Relaxed crystal structures

HfVPt6 (Fm-3m), relaxed in r2SCAN:
{"group": "Fm-3m", "cell": {"a": 7.916}, "sites": [["V", "4a", 0, 0, 0], ["Pt", "24d", 0, 0.25, 0.25], ["Hf", "4b", 0.5, 0.5, 0.5]]}

Co6PtCu (Fm-3m), relaxed in r2SCAN:
{"group": "Fm-3m", "cell": {"a": 7.193}, "sites": [["Cu", "4a", 0, 0, 0], ["Co", "24d", 0, 0.25, 0.25], ["Pt", "4b", 0.5, 0.5, 0.5]]}

CoNi6Pd (Fm-3m), relaxed in r2SCAN:
{"group": "Fm-3m", "cell": {"a": 7.114}, "sites": [["Pd", "4a", 0, 0, 0], ["Ni", "24d", 0, 0.25, 0.25], ["Co", "4b", 0.5, 0.5, 0.5]]}
